Relaxed point defects in LaCdPO (P4/nmm)

Each is one defect in a periodic cell, named by the atoms that it adds and removes. Nearby atoms may have rearranged, and its site needn't be the most stable one. Unless it was free, the lattice is the bulk crystal's, which may come from another functional.

One interstitial La atom (Cd16La17O16P16, charge +2, atomic moments summing to 0.6 μB), loosely relaxed in r2SCAN:
65
Lattice="-8.3585 -8.3585 0 8.3585 -8.3585 0 0 -8.3585 9.1356" pbc="T T T"
O -3.144 -13.546 0.078
O -5.196 -11.496 0.087
O -1.075 -11.486 0.085
O 3.162 -11.488 0.088
O -3.127 -9.427 0.085
O 1.044 -9.423 0.137
O 5.213 -9.436 0.077
O -1.062 -7.313 0.148
O 3.152 -7.313 0.125
O -3.126 -5.197 0.085
O 1.045 -5.202 0.136
O -1.075 -3.139 0.082
La 1.043 -11.557 1.23
La -3.192 -7.312 1.242
La 5.278 -7.313 1.217
La 1.043 -3.069 1.229
La 1.048 -7.312 1.278
La -3.139 -11.487 1.357
La 5.22 -11.495 1.356
La 1.085 -15.667 2.09
P -5.12 -13.499 2.858
P -1.141 -9.496 2.869
P 3.238 -9.483 2.857
P -1.141 -5.128 2.868
P -1.004 -17.729 2.993
P -1.004 -13.609 2.992
P 3.121 -13.586 2.978
P -5.239 -9.394 2.978
Cd 1.051 -9.536 4.344
Cd 1.05 -5.086 4.341
Cd -1.182 -7.312 4.383
Cd 3.292 -7.311 4.37
Cd -3.106 -17.757 4.635
Cd -3.104 -13.585 4.637
Cd 5.205 -13.575 4.64
Cd -5.216 -11.487 4.649
Cd 3.141 -11.496 4.649
Cd -3.154 -9.406 4.638
Cd -1.036 -19.832 4.658
Cd -1.035 -11.507 4.659
Cd 1.059 -17.74 4.802
Cd -1.015 -15.671 4.816
Cd 3.109 -15.668 4.815
Cd 1.057 -13.601 4.803
P 1.061 -7.31 5.583
P 1.061 -19.89 6.32
P -3.173 -15.671 6.329
P 5.259 -15.67 6.315
P -3.13 -11.498 6.325
P 1.061 -11.45 6.321
P 5.229 -11.484 6.326
P 1.033 -15.671 6.574
La -1.268 -21.717 7.963
La -5.009 -17.969 7.974
La -5.009 -13.371 7.975
La -1.271 -9.625 7.96
La -1.012 -17.724 8.095
La 3.096 -17.736 8.086
La -1.011 -13.618 8.093
La 3.098 -13.607 8.088
La -7.337 -15.672 8.265
O 1.046 -21.906 9.091
O -5.206 -15.671 9.123
O 7.257 -15.672 9.07
O 1.045 -9.438 9.089

One interstitial Cd atom (Cd17La16O16P16, charge +2), loosely relaxed in r2SCAN:
65
Lattice="-8.3585 -8.3585 0 8.3585 -8.3585 0 0 -8.3585 9.1356" pbc="T T T"
O 3.135 -11.582 0.027
O -5.224 -11.41 0.03
La 0.888 -15.671 0.971
La -2.972 -7.314 0.966
La 1.075 -7.312 1.118
La 5.186 -7.313 1.122
La -3.086 -11.461 1.167
La 0.993 -11.524 1.161
La 5.267 -11.519 1.161
La 0.989 -3.101 1.167
P -1.033 -17.793 2.803
P -1.032 -13.549 2.803
P 3.128 -13.342 2.833
P -5.231 -9.631 2.832
P -1.06 -9.435 2.799
P -1.061 -5.191 2.8
P -5.229 -13.542 2.86
P 3.129 -9.438 2.861
Cd 3.158 -15.665 3.219
Cd -1.117 -15.671 4.34
Cd -0.97 -7.313 4.33
Cd 1.036 -17.766 4.516
Cd -3.132 -13.571 4.509
Cd 1.035 -13.574 4.52
Cd 5.241 -13.57 4.516
Cd -1.039 -11.492 4.534
Cd 7.32 -11.489 4.533
Cd -3.118 -9.413 4.512
Cd 1.044 -9.412 4.513
Cd 5.225 -9.411 4.509
Cd 3.135 -7.311 4.53
Cd 1.042 -5.212 4.513
Cd -5.222 -11.549 4.716
Cd 3.138 -11.432 4.721
Cd 3.133 -15.676 5.916
P 1.02 -19.832 6.243
P -3.098 -15.671 6.175
P 0.795 -15.671 6.212
P 5.479 -15.671 6.202
P -3.098 -11.475 6.238
P 1.02 -11.507 6.246
P 5.262 -11.508 6.24
P 1.011 -7.312 6.177
La -1.069 -21.903 7.886
La -1.02 -17.81 7.883
La -5.227 -17.729 7.933
La -5.222 -13.618 7.926
La -1.018 -13.536 7.882
La -1.069 -9.445 7.889
La 3.133 -17.94 8.099
La 3.132 -13.413 8.09
O -0.967 -15.673 9.023
O 7.232 -15.672 9.042
O -3.14 -21.904 9.128
O 1.011 -21.948 9.052
O -1.045 -19.855 9.093
O -3.103 -17.757 9.054
O 1.042 -17.796 9.125
O 5.22 -17.794 9.127
O -5.22 -15.672 9.121
O 3.132 -15.673 9.055
O -3.102 -13.586 9.054
O 1.043 -13.544 9.125
O -1.046 -11.493 9.094
O 1.01 -9.395 9.056

One interstitial Cd atom (Cd17La16O16P16, charge +1, atomic moments summing to 0.5 μB), loosely relaxed in r2SCAN:
65
Lattice="-8.3585 -8.3585 0 8.3585 -8.3585 0 0 -8.3585 9.1356" pbc="T T T"
O 1.043 -9.435 0.012
O 1.042 -5.185 0.021
La 0.91 -15.668 0.958
La -3.045 -7.314 1.015
La -3.085 -11.471 1.147
La 5.205 -7.313 1.135
La 1.012 -11.528 1.159
La 5.267 -11.515 1.16
La 1.049 -7.313 1.152
La 1.018 -3.094 1.164
P 3.215 -13.347 2.729
P -5.107 -9.673 2.696
P -1.002 -17.767 2.822
P -1.01 -13.571 2.819
P -1.033 -9.437 2.817
P -1.039 -5.187 2.82
P -5.209 -13.566 2.857
P 3.151 -9.427 2.858
Cd 3.015 -15.696 3.276
Cd -1.076 -15.671 4.42
Cd -1.003 -7.312 4.374
Cd -1.024 -19.836 4.54
Cd 1.097 -17.705 4.494
Cd -3.121 -13.575 4.52
Cd 1.08 -13.62 4.499
Cd 5.222 -13.598 4.501
Cd -1.028 -11.501 4.541
Cd -3.133 -9.387 4.499
Cd 1.055 -9.418 4.516
Cd 5.239 -9.409 4.52
Cd 3.129 -7.313 4.533
Cd 1.055 -5.202 4.514
Cd -5.208 -11.511 4.636
Cd 3.148 -11.471 4.648
Cd 2.989 -15.682 5.863
P 1.057 -19.799 6.213
P -3.135 -15.67 6.19
P 5.377 -15.67 6.227
P -3.099 -11.473 6.225
P 1.052 -11.526 6.221
P 5.263 -11.512 6.223
P 0.997 -7.308 6.175
P 0.662 -15.64 6.405
La -1.076 -21.907 7.879
La -5.219 -17.753 7.904
La -1.024 -17.79 7.909
La -5.218 -13.594 7.906
La -1.029 -13.545 7.922
La -1.075 -9.44 7.881
La 3.132 -17.891 8.091
La 3.128 -13.457 8.091
O 1.016 -21.939 9.033
O -3.11 -17.762 9.042
O 7.245 -15.673 9.034
O 1.016 -9.4 9.036
O -3.13 -21.923 9.123
O -1.03 -19.862 9.087
O 3.139 -19.911 9.133
O -5.219 -19.794 9.125
O 5.228 -17.782 9.128
O -5.228 -15.674 9.069
O -1.012 -15.671 9.121
O 3.13 -15.674 9.116
O -3.117 -13.577 9.055
O -1.035 -11.476 9.102

O in place of one La atom (Cd16La15O17P16, charge -3), loosely relaxed in r2SCAN:
64
Lattice="-8.3585 -8.3585 0 8.3585 -8.3585 0 0 -8.3585 9.1356" pbc="T T T"
O -3.152 -13.556 0.013
O -5.193 -11.524 0.03
O -1.04 -11.438 0.011
O -3.073 -9.399 0.013
O -3.072 -5.174 0.004
La 1.074 -11.496 1.145
La 5.245 -11.41 1.108
La 5.28 -7.363 1.114
La 1.079 -7.296 1.142
La -3.111 -11.493 1.165
La -3.126 -7.276 1.161
La 1.063 -3.122 1.154
O 6.829 -9.43 1.697
P -1.07 -13.527 2.821
P 3.22 -13.478 2.788
P -5.079 -9.437 2.809
P -5.222 -13.588 2.872
P 3.236 -9.358 2.927
P -0.964 -9.348 2.895
P -0.998 -5.184 2.888
P -1.045 -17.747 3.234
Cd 1.227 -17.712 4.424
Cd 3.178 -15.616 4.364
Cd 1.094 -13.564 4.36
Cd -3.108 -13.54 4.522
Cd 5.239 -13.541 4.512
Cd -5.16 -11.484 4.54
Cd -5.179 -15.625 4.6
Cd -1.015 -15.537 4.578
Cd -7.273 -13.555 4.563
Cd -1.009 -11.477 4.555
Cd 3.187 -11.489 4.567
Cd -3.08 -9.391 4.567
Cd 1.103 -9.385 4.571
Cd -1.012 -7.282 4.601
Cd -1.045 -19.907 4.685
Cd -3.165 -17.737 4.773
P 1.12 -15.628 6.132
P 1.095 -19.774 6.196
P 5.187 -15.617 6.163
P -3.103 -11.491 6.247
P 1.091 -11.524 6.187
P -3.092 -15.582 6.289
P 5.22 -11.513 6.347
P 1.087 -7.288 6.26
La 3.131 -17.753 7.872
La -1.036 -13.554 7.937
La -0.982 -21.968 8.015
La -1.04 -17.752 7.983
La -5.257 -13.624 8.05
La 3.177 -13.565 7.955
La -5.259 -17.681 8.083
La -0.946 -9.334 8.053
O 5.135 -17.76 8.928
O 7.099 -15.632 8.932
O 1.054 -21.687 8.99
O -4.983 -15.647 9.048
O 1.081 -9.614 9.05
O 3.16 -19.784 9.126
O 1.059 -17.725 9.114
O 3.135 -15.666 9.109
O -1 -15.649 9.117
O 1.073 -13.575 9.12
O -1.019 -11.549 9.083

O in place of one La atom (Cd16La15O17P16, charge -5), loosely relaxed in r2SCAN:
64
Lattice="-8.3585 -8.3585 0 8.3585 -8.3585 0 0 -8.3585 9.1356" pbc="T T T"
O -1.023 -11.388 0.016
O -3.042 -9.392 0.018
O 3.159 -7.311 0.016
O 1.055 -5.221 0.03
O -3.145 -13.499 0.093
O -5.163 -11.528 0.088
O 3.177 -11.448 0.062
O -3.065 -5.187 0.056
O -1.034 -3.151 0.051
La 5.405 -7.287 1.097
O -0.787 -16.909 1.226
La -3.097 -11.464 1.204
La 1.065 -11.487 1.184
La 5.261 -11.454 1.224
La -3.119 -7.299 1.177
La 1.087 -7.305 1.165
La 1.078 -3.069 1.181
P -0.978 -17.647 2.637
P -1.089 -13.525 2.837
P 3.196 -13.503 2.826
P -5.21 -9.497 2.829
P -5.237 -13.612 2.916
P -1.003 -9.364 2.91
P 3.148 -9.408 2.944
P -1.028 -5.195 2.981
Cd 3.068 -15.697 4.349
Cd 1.055 -13.602 4.39
Cd 0.969 -17.805 4.491
Cd -1.018 -15.705 4.481
Cd -3.15 -9.439 4.512
Cd -3.003 -17.803 4.55
Cd -5.178 -15.693 4.606
Cd -7.312 -13.559 4.601
Cd -3.112 -13.585 4.558
Cd 5.212 -13.554 4.583
Cd -5.205 -11.497 4.584
Cd -1.047 -11.496 4.575
Cd 3.193 -11.49 4.627
Cd 1.059 -9.421 4.607
Cd -1.066 -7.307 4.657
Cd -1.08 -19.749 4.797
P 5.057 -15.725 6.108
P -3.094 -15.645 6.249
P 1.077 -15.639 6.182
P 1.04 -11.583 6.193
P 1.192 -19.899 6.332
P -3.104 -11.506 6.275
P 1.083 -7.324 6.268
P 5.09 -11.653 6.47
La -0.978 -21.825 7.916
La -1.019 -17.731 7.911
La 3.189 -17.765 7.964
La -5.177 -17.724 8.005
La 3.193 -13.554 8.014
La -1.03 -13.539 7.995
La -5.272 -13.627 8.106
La -0.919 -9.288 8.055
O 6.868 -15.491 8.492
O 1.175 -9.721 8.86
O -4.966 -15.681 9.046
O 1.035 -21.709 9.058
O 5.179 -17.792 9.133
O 1.074 -17.719 9.116
O -0.996 -15.653 9.126

O in place of one Cd atom (Cd15La16O17P16, charge +2), loosely relaxed in r2SCAN:
64
Lattice="-8.3585 -8.3585 0 8.3585 -8.3585 0 0 -8.3585 9.1356" pbc="T T T"
O -7.25 -9.421 0.031
O -3.137 -9.411 0.008
O -5.186 -7.338 0.02
La 1.029 -15.647 1.136
La -3.061 -11.547 1.099
La 1.028 -11.466 1.098
La 5.262 -11.471 1.087
La -3.051 -7.3 1.126
La 1.039 -7.319 1.117
La 5.244 -7.314 1.083
La 1.015 -3.222 1.065
P -1.156 -17.834 2.696
P -1.007 -13.541 2.785
P -1.098 -5.265 2.826
P -5.208 -13.455 2.859
P 3.108 -9.503 2.866
P -1.179 -9.383 2.874
P 3.075 -14.459 3.255
Cd 0.865 -17.926 4.213
P 2.942 -16.433 4.151
Cd -1.052 -15.717 4.29
Cd -5.163 -15.655 4.532
Cd -3.068 -13.58 4.486
Cd 7.17 -11.612 4.467
Cd -1.066 -11.459 4.493
Cd 1.006 -9.368 4.505
Cd 5.231 -9.412 4.536
Cd 1.022 -5.225 4.478
Cd 1.01 -13.61 4.575
Cd -1.006 -7.283 4.57
Cd 5.098 -13.783 4.693
Cd -5.196 -11.568 4.726
Cd 3.12 -11.453 4.674
Cd -3.17 -9.223 4.706
O 2.483 -16.229 5.785
P 1.007 -19.74 6.103
P -2.99 -15.661 6.166
P 0.834 -15.722 6.155
P -3.122 -11.46 6.207
P 1.028 -11.505 6.196
P 5.204 -11.527 6.21
P 1.182 -7.292 6.207
P 5.516 -15.635 6.441
La -1.004 -21.979 7.879
La -1.036 -17.764 7.883
La 3.174 -17.76 7.91
La -5.2 -13.62 7.947
La -1.044 -13.589 7.886
La 3.172 -13.595 7.911
La -0.998 -9.364 7.915
La -5.198 -17.758 7.95
O -1.035 -11.518 9.042
O -0.985 -24.022 9.125
O 1.096 -21.936 9.108
O -5.206 -19.859 9.131
O 3.141 -19.889 9.128
O -1.017 -19.849 9.052
O 1.045 -17.764 9.083
O 5.244 -17.766 9.082
O -1.021 -15.676 9.076
O 3.127 -15.672 9.08
O -3.126 -13.594 9.107
O 1.048 -13.607 9.052
O 5.248 -13.582 9.084

O in place of one Cd atom (Cd15La16O17P16, charge -2), loosely relaxed in r2SCAN:
64
Lattice="-8.3585 -8.3585 0 8.3585 -8.3585 0 0 -8.3585 9.1356" pbc="T T T"
O 1.064 -9.38 0.041
O 5.26 -9.375 0
O -1.022 -3.087 0.015
O 1.071 -5.162 0.073
La -3.091 -11.45 1.131
La 5.242 -7.277 1.132
La 1.095 -15.664 1.15
La 1.082 -11.482 1.155
La 5.209 -11.47 1.151
La -3.121 -7.31 1.156
La 1.064 -7.278 1.197
La 1.094 -3.093 1.173
P 3.227 -13.501 2.681
P -5.195 -13.619 2.842
P -1.047 -13.545 2.799
P -5.184 -9.428 2.799
P -1.069 -9.38 2.899
P 3.169 -9.382 2.867
P -1.089 -5.236 2.886
P -1.005 -17.675 2.968
Cd 1.332 -13.79 4.298
Cd 1.18 -17.819 4.361
Cd 4.987 -13.831 4.536
Cd -3.106 -13.574 4.527
Cd -5.18 -11.52 4.52
Cd -1.042 -11.502 4.529
Cd 3.179 -11.512 4.502
Cd 1.049 -9.45 4.538
Cd 1.043 -5.289 4.495
Cd -3.096 -17.745 4.595
Cd -5.2 -15.683 4.56
Cd -0.986 -15.544 4.598
Cd 7.275 -11.562 4.578
Cd -3.342 -9.198 4.58
Cd -1.073 -7.327 4.615
P 1.066 -11.624 6.144
P 1.068 -19.994 6.169
P -3.135 -15.645 6.247
P -3.115 -11.465 6.209
P 5.221 -11.514 6.218
P 1.078 -7.383 6.224
P 5.243 -15.662 6.326
P 0.983 -15.245 6.341
O 1.264 -16.912 6.427
La -1.013 -21.939 7.929
La -5.178 -17.751 7.919
La -0.925 -17.721 7.911
La 3.126 -17.731 7.906
La -5.193 -13.566 7.92
La 3.139 -13.556 7.922
La -1.035 -9.376 7.944
La -1.013 -13.546 7.99
O -1.001 -24.021 9.13
O -3.107 -21.913 9.103
O 1.076 -21.939 9.108
O -5.197 -19.821 9.097
O -0.994 -19.818 9.075
O 3.148 -19.821 9.07
O -7.286 -17.748 9.098
O -3.09 -17.739 9.082
O -5.196 -15.674 9.09
O -1.005 -15.658 9.135
O 3.126 -15.65 9.108
O -3.125 -13.566 9.104

O in place of one Cd atom (Cd15La16O17P16, charge +1, atomic moments summing to 0.4 μB), loosely relaxed in r2SCAN:
64
Lattice="-8.3585 -8.3585 0 8.3585 -8.3585 0 0 -8.3585 9.1356" pbc="T T T"
O -0.98 -15.668 0.004
O -7.252 -9.418 0.029
O -3.145 -9.41 0.019
O -5.188 -7.327 0.019
La 1.036 -15.646 1.141
La -3.078 -11.547 1.113
La 1.023 -11.465 1.091
La 5.263 -11.468 1.1
La -3.064 -7.297 1.14
La 1.047 -7.327 1.122
La 5.235 -7.322 1.085
La 1.038 -3.219 1.081
P -1.147 -17.84 2.713
P -5.214 -13.676 2.812
P -1.039 -13.549 2.796
P 3.113 -9.592 2.868
P -1.171 -9.382 2.879
P -1.082 -5.246 2.862
P 3.064 -14.327 3.265
Cd 1.025 -17.966 4.067
P 2.916 -16.273 4.234
Cd -1.018 -15.765 4.32
Cd -5.184 -11.464 4.373
Cd -3.112 -13.607 4.489
Cd 7.24 -11.579 4.529
Cd -1.117 -11.446 4.52
Cd 1.014 -9.4 4.507
Cd 5.235 -9.444 4.543
Cd 3.191 -7.369 4.531
Cd 1.083 -5.22 4.515
Cd 0.942 -13.571 4.58
Cd -0.982 -7.296 4.579
Cd 5.155 -13.763 4.69
Cd 3.122 -11.516 4.679
Cd -3.223 -9.205 4.666
O 2.452 -16.048 5.876
P 1.065 -19.738 6.088
P -3.005 -15.682 6.178
P 0.78 -15.643 6.218
P -3.203 -11.482 6.152
P 1.016 -11.485 6.216
P 5.21 -11.526 6.236
P 1.184 -7.315 6.22
P 5.534 -15.637 6.444
La -1.006 -21.982 7.891
La -1.04 -17.766 7.894
La 3.168 -17.78 7.878
La -5.2 -13.597 7.908
La -1.041 -13.586 7.91
La 3.17 -13.623 7.91
La -0.996 -9.364 7.919
La -5.199 -17.758 7.953
O 1.099 -21.936 9.107
O -1.027 -19.855 9.054
O 3.141 -19.893 9.123
O 1.046 -17.771 9.073
O 5.236 -17.778 9.068
O -1.035 -15.678 9.105
O 3.125 -15.701 9.06
O -3.137 -13.59 9.114
O 1.05 -13.618 9.07
O 5.247 -13.593 9.086
O -1.042 -11.511 9.056
O 3.155 -11.515 9.123

O in place of one Cd atom (Cd15La16O17P16, charge -3, atomic moments summing to 0.5 μB), loosely relaxed in r2SCAN:
64
Lattice="-8.3585 -8.3585 0 8.3585 -8.3585 0 0 -8.3585 9.1356" pbc="T T T"
O -1.018 -7.3 0.015
O 3.149 -7.293 0.019
O 1.058 -9.382 0.062
O 1.064 -5.148 0.115
La 5.212 -11.457 1.133
La -3.084 -11.45 1.136
La 5.253 -7.292 1.147
La 1.084 -15.664 1.179
La 1.074 -11.485 1.168
La -3.128 -7.314 1.153
La 1.058 -7.274 1.203
La 1.078 -3.082 1.185
P 3.237 -13.488 2.676
P -1.128 -17.847 2.802
P -1.045 -13.534 2.792
P -5.159 -9.46 2.761
P -5.203 -13.609 2.86
P -1.075 -9.404 2.922
P 3.133 -9.389 2.876
P -1.082 -5.266 2.89
Cd 1.142 -17.55 4.252
Cd 1.456 -14.078 4.311
Cd -0.944 -15.583 4.519
Cd 5.016 -13.8 4.538
Cd -3.105 -13.557 4.51
Cd -5.242 -11.457 4.529
Cd 3.112 -11.549 4.525
Cd 7.306 -11.53 4.547
Cd 5.254 -9.418 4.548
Cd 1.044 -5.268 4.514
Cd -5.188 -15.681 4.561
Cd -0.979 -11.559 4.561
Cd 1.043 -9.431 4.564
Cd -3.326 -9.218 4.569
Cd -1.065 -7.329 4.618
P 1.048 -19.938 6.162
P -3.072 -15.671 6.2
P 1.075 -11.556 6.205
P -3.127 -11.473 6.198
P 5.221 -11.525 6.201
P 1.094 -7.346 6.239
P 5.244 -15.662 6.313
O 1.24 -16.873 6.482
P 1.028 -15.203 6.504
La -1.015 -21.932 7.934
La -5.195 -17.763 7.919
La -0.92 -17.715 7.904
La 3.111 -17.715 7.902
La -5.207 -13.556 7.928
La -1.029 -9.376 7.935
La -1.015 -13.547 7.98
La 3.149 -13.549 7.951
O -1.001 -24.02 9.126
O -3.097 -21.915 9.113
O 1.071 -21.937 9.109
O -5.192 -19.812 9.108
O -0.992 -19.814 9.072
O 3.13 -19.818 9.064
O -7.29 -17.74 9.11
O -3.09 -17.74 9.075
O 5.249 -17.731 9.1
O -5.199 -15.673 9.082
O -3.133 -13.578 9.095
O -1.029 -11.454 9.117

P in place of one O atom (Cd16La16O15P17, charge -1), loosely relaxed in r2SCAN:
64
Lattice="-8.3585 -8.3585 0 8.3585 -8.3585 0 0 -8.3585 9.1356" pbc="T T T"
O 3.139 -11.438 0.015
P -5.231 -7.312 0.013
O 3.14 -3.187 0.015
O -1.04 -3.133 0.002
La -3.112 -11.484 1.178
La 1.029 -11.5 1.175
La 5.245 -11.498 1.179
La 1.069 -7.312 1.166
La 5.2 -7.312 1.173
La 1.03 -3.125 1.179
La 0.829 -15.665 1.291
La -2.924 -7.317 1.262
P -1.051 -17.77 2.888
P -5.223 -13.602 2.897
P -1.052 -13.569 2.889
P 3.13 -13.56 2.858
P -5.227 -9.423 2.859
P -1.031 -9.408 2.886
P 3.135 -9.38 2.897
P -1.033 -5.217 2.884
Cd 3.144 -15.67 4.515
Cd 5.219 -13.587 4.54
Cd -5.216 -11.474 4.542
Cd 3.142 -11.509 4.541
Cd -3.139 -9.396 4.541
Cd -1.039 -19.852 4.573
Cd -3.137 -17.751 4.564
Cd 1.059 -17.755 4.55
Cd -5.22 -15.67 4.634
Cd -1.056 -15.671 4.607
Cd -3.136 -13.589 4.565
Cd 1.058 -13.586 4.553
Cd -1.039 -11.488 4.575
Cd 1.056 -9.392 4.57
Cd -1.025 -7.312 4.607
Cd 1.054 -5.232 4.567
P 1.046 -19.84 6.243
P 1.081 -15.672 6.234
P 5.215 -15.671 6.233
P -3.115 -11.48 6.245
P 1.046 -11.502 6.244
P 5.243 -11.502 6.243
P -3.105 -15.67 6.27
P 1.031 -7.311 6.272
La -5.22 -17.962 7.854
La -1.044 -17.784 7.944
La -1.043 -13.558 7.947
La -5.213 -13.379 7.857
La -1.031 -21.922 7.951
La 3.142 -17.74 7.957
La 3.143 -13.6 7.958
La -1.03 -9.42 7.953
O 0.951 -21.851 9.133
O -1.041 -19.849 9.134
O -3.037 -17.851 9.13
O 1.058 -17.752 9.126
O 5.218 -17.752 9.133
O -0.979 -15.671 9.106
O 3.139 -15.671 9.132
O 7.258 -15.669 9.126
O 1.059 -13.588 9.129
O 5.218 -13.589 9.133
O -3.038 -13.486 9.127
O 0.956 -9.496 9.127

P in place of one La atom (Cd16La15O16P17, charge -2), loosely relaxed in r2SCAN:
64
Lattice="-8.3585 -8.3585 0 8.3585 -8.3585 0 0 -8.3585 9.1356" pbc="T T T"
O -5.196 -11.548 0.043
O 3.1 -11.508 0.016
O -3.082 -9.425 0.041
O 1.048 -9.406 0.03
O 5.247 -9.368 0.015
O -1.014 -7.317 0.029
O 3.142 -7.318 0.032
O 1.051 -5.251 0.025
O -3.074 -5.197 0.011
O -1.072 -3.198 0.015
O -0.979 -15.497 0.074
O 0.9 -13.643 0.068
P 0.698 -15.318 0.239
La -3.138 -11.493 1.202
La 1.017 -11.487 1.207
La 5.226 -11.496 1.203
La -3.129 -7.309 1.23
La 5.221 -7.284 1.206
La 1.04 -3.143 1.224
La 1.052 -7.318 1.257
P 3.168 -9.438 2.823
P -1.093 -17.802 2.869
P -5.187 -13.573 2.866
P -1.109 -13.531 2.896
P 3.194 -13.541 2.872
P -5.156 -9.459 2.888
P -1.057 -9.444 2.877
P -1.057 -5.212 2.89
Cd 1.052 -17.747 4.433
Cd 1.05 -13.604 4.432
Cd -1.027 -15.673 4.473
Cd 3.137 -15.674 4.475
Cd 5.204 -9.386 4.545
Cd 1.068 -9.333 4.547
Cd -1.052 -19.836 4.572
Cd -3.147 -13.59 4.584
Cd 5.237 -13.588 4.562
Cd -5.203 -11.498 4.593
Cd -1.051 -11.502 4.599
Cd 3.148 -11.491 4.557
Cd -3.107 -9.402 4.581
Cd -0.888 -7.328 4.632
Cd 3.007 -7.327 4.615
Cd 1.062 -5.308 4.568
P 1.048 -19.872 6.219
P -3.137 -15.678 6.21
P 1.066 -15.681 6.186
P 5.269 -15.667 6.239
P 1.06 -11.494 6.196
P -3.135 -11.491 6.321
P 5.213 -11.468 6.284
P -7.358 -15.626 7.002
La -1.179 -21.794 7.792
La 3.144 -17.767 7.998
La -1.056 -17.731 7.979
La -5.126 -13.63 7.976
La -1.024 -13.603 7.976
La 3.11 -13.569 7.978
La -0.987 -9.503 7.977
La -5.28 -17.708 8.095
O -4.931 -15.624 9.042
O 0.997 -9.706 9.041
O -1.028 -19.842 9.104
O 5.219 -13.587 9.1

P in place of one La atom (Cd16La15O16P17, charge -4), loosely relaxed in r2SCAN:
64
Lattice="-8.3585 -8.3585 0 8.3585 -8.3585 0 0 -8.3585 9.1356" pbc="T T T"
O 1.054 -13.433 0.022
O -1.034 -11.49 0.012
O 3.134 -11.493 0.007
O -3.025 -9.494 0.034
O 5.112 -9.488 0.042
O 1.046 -9.394 0.032
O -0.98 -7.318 0.013
O 3.067 -7.317 0.011
O -2.995 -5.154 0.044
O 1.043 -5.23 0.031
O 5.088 -5.155 0.049
O -1.038 -3.155 0.028
O 3.129 -3.161 0.031
P 1.05 -15.149 0.08
La -3.144 -11.48 1.23
La 5.228 -11.484 1.232
La 1.047 -11.442 1.223
La 1.045 -3.086 1.207
La -3.01 -7.331 1.273
La 1.045 -7.307 1.265
La 5.09 -7.333 1.264
P -1.092 -17.825 2.844
P -1.088 -13.549 2.819
P 3.184 -13.547 2.818
P -5.177 -9.476 2.842
P -1.077 -9.472 2.849
P 3.166 -9.473 2.837
P -5.243 -13.616 2.939
P -1.02 -5.241 2.937
Cd 1.048 -17.768 4.434
Cd -1.004 -15.68 4.399
Cd 3.099 -15.684 4.393
Cd 1.049 -13.594 4.411
Cd -3.134 -13.615 4.531
Cd 5.233 -13.609 4.531
Cd -3.114 -9.407 4.538
Cd 5.202 -9.401 4.542
Cd 1.048 -9.299 4.52
Cd -1.053 -19.855 4.595
Cd -5.209 -11.506 4.59
Cd -1.045 -11.51 4.572
Cd 3.146 -11.507 4.562
Cd 1.044 -5.324 4.679
Cd -5.368 -15.715 4.829
Cd -0.905 -7.353 4.808
P 1.051 -15.67 6.139
P 1.053 -19.825 6.222
P -3.006 -15.686 6.169
P 5.106 -15.686 6.162
P 1.055 -11.486 6.174
P -3.12 -11.512 6.274
P 5.218 -11.506 6.274
P -7.307 -15.52 7.087
La -1.196 -21.992 8.043
La -1.042 -17.792 7.978
La 3.137 -17.792 7.977
La -5.06 -13.624 8.026
La -1.009 -13.555 7.973
La 3.103 -13.552 7.976
La -5.234 -17.697 8.091
La -1.033 -9.334 8.091
O -4.563 -15.683 8.919
O 6.656 -15.687 8.918
O 1.045 -9.612 9.059

P in place of one La atom (Cd16La15O16P17, charge -6), loosely relaxed in r2SCAN:
64
Lattice="-8.3585 -8.3585 0 8.3585 -8.3585 0 0 -8.3585 9.1356" pbc="T T T"
O -3.183 -13.559 0.044
O 1.072 -9.373 0.007
O 5.176 -9.422 0.042
O 1.07 -5.245 0.009
O -5.202 -11.556 0.068
O -1.074 -11.443 0.096
O 3.158 -11.427 0.071
O -3.081 -9.437 0.143
O -1.028 -7.313 0.071
O -3.083 -5.187 0.147
O -1.071 -3.181 0.097
La 1.023 -11.512 1.208
La -3.194 -7.312 1.19
La 1.079 -7.309 1.176
La 5.254 -7.311 1.174
La 1.026 -3.11 1.214
La -3.151 -11.495 1.258
La 5.211 -11.486 1.257
P 1.476 -15.671 1.582
P 2.65 -14.053 2.452
P -5.711 -8.936 2.453
P -1.154 -17.938 2.879
P -1.154 -13.4 2.883
P -5.24 -13.615 2.955
P -0.99 -9.369 2.958
P 3.118 -9.359 2.95
P -0.993 -5.254 2.958
Cd -0.862 -15.67 4.155
Cd 5.049 -13.529 4.302
Cd -3.309 -9.444 4.298
Cd 1.071 -13.495 4.45
Cd 1.074 -17.848 4.453
Cd 3.265 -11.573 4.527
Cd -5.094 -11.412 4.549
Cd -3.098 -17.799 4.63
Cd 3.086 -15.669 4.563
Cd -7.268 -13.566 4.635
Cd -3.096 -13.542 4.634
Cd 1.094 -9.411 4.637
Cd -1.059 -7.31 4.633
Cd -5.149 -15.667 4.704
Cd 7.238 -11.562 4.722
Cd -1.12 -11.414 4.728
P -2.895 -15.673 6.115
P 5.177 -15.665 6.131
P 1.095 -19.822 6.242
P 0.981 -15.67 6.174
P 1.104 -11.522 6.235
P 1.064 -7.309 6.31
P -3.034 -11.643 6.529
P 5.324 -11.342 6.523
La 3.166 -17.8 7.939
La 3.166 -13.546 7.943
La -1.029 -21.94 8.029
La -1.073 -17.767 8.009
La -1.077 -13.577 8.012
La -1.027 -9.401 8.026
La -5.246 -17.754 8.054
La -5.248 -13.591 8.062
O -4.678 -15.673 8.648
O 1.014 -21.595 8.903
O 7.001 -15.671 8.917
O 1.017 -9.75 8.9
O 3.149 -15.673 9.108
